Relaxed crystal structures

BaVSi2O7 (Cmcm), relaxed in r2SCAN+U:
{"group": "Cmcm", "cell": {"a": 5.357, "b": 15.298, "c": 7.099}, "sites": [["Ba", "4c", 0, 0.2933, 0.25], ["V", "4c", 0, 0.6047, 0.25], ["Si", "8f", 0, 0.1038, 0.5237], ["O", "4a", 0, 0, 0], ["O", "4c", 0, 0.5003, 0.25], ["O", "4c", 0, 0.869, 0.25], ["O", "16h", 0.2498, 0.1472, 0.0624]]}

BaCu8Mg2V6O26 (Pm), relaxed in r2SCAN+U:
{"group": "Pm", "cell": {"a": 8.303, "b": 5.975, "c": 10.746, "beta": 98.36}, "sites": [["Ba", "1a", -0.0027, 0, -0.0006], ["Cu", "1a", 0.0937, 0, 0.6921], ["Cu", "1a", 0.3429, 0, 0.5285], ["Cu", "1b", 0.6322, 0.5, 0.6468], ["Cu", "1b", 0.8793, 0.5, 0.4739], ["Cu", "2c", 0.3796, 0.2474, 0.8205], ["Cu", "2c", 0.5931, 0.2533, 0.3559], ["Mg", "1a", 0.2943, 0, 0.2396], ["Mg", "1b", 0.6809, 0.5, 0.9528], ["V", "1a", 0.6099, 0, 0.084], ["V", "1a", 0.6673, 0, 0.7137], ["V", "1a", 0.958, 0, 0.3761], ["V", "1b", 0.0145, 0.5, 0.7976], ["V", "1b", 0.3036, 0.5, 0.4622], ["V", "1b", 0.35, 0.5, 0.0921], ["O", "1a", 0.0563, 0, 0.2513], ["O", "1a", 0.1055, 0, 0.5112], ["O", "1a", 0.329, 0, 0.7064], ["O", "1a", 0.4474, 0, 0.9722], ["O", "1a", 0.543, 0, 0.2428], ["O", "1a", 0.5761, 0, 0.5608], ["O", "1a", 0.8696, 0, 0.717], ["O", "1b", 0.1065, 0.5, 0.4705], ["O", "1b", 0.3996, 0.5, 0.6152], ["O", "1b", 0.4273, 0.5, 0.935], ["O", "1b", 0.5143, 0.5, 0.201], ["O", "1b", 0.6449, 0.5, 0.469], ["O", "1b", 0.8708, 0.5, 0.663], ["O", "1b", 0.9134, 0.5, 0.9202], ["O", "2c", 0.1392, 0.2656, 0.813], ["O", "2c", 0.2446, 0.2632, 0.1115], ["O", "2c", 0.3567, 0.2493, 0.3885], ["O", "2c", 0.6159, 0.2487, 0.7884], ["O", "2c", 0.7257, 0.2228, 0.0599], ["O", "2c", 0.8295, 0.2257, 0.3697]]}

ZrVO4 (I41/a), relaxed in r2SCAN+U:
{"group": "I4_1/a", "origin": 2, "cell": {"a": 4.93, "c": 10.532}, "sites": [["Zr", "4b", 0, 0.25, 0.625], ["V", "4a", 0, 0.25, 0.125], ["O", "16f", 0.1772, -0.0194, 0.2073]]}
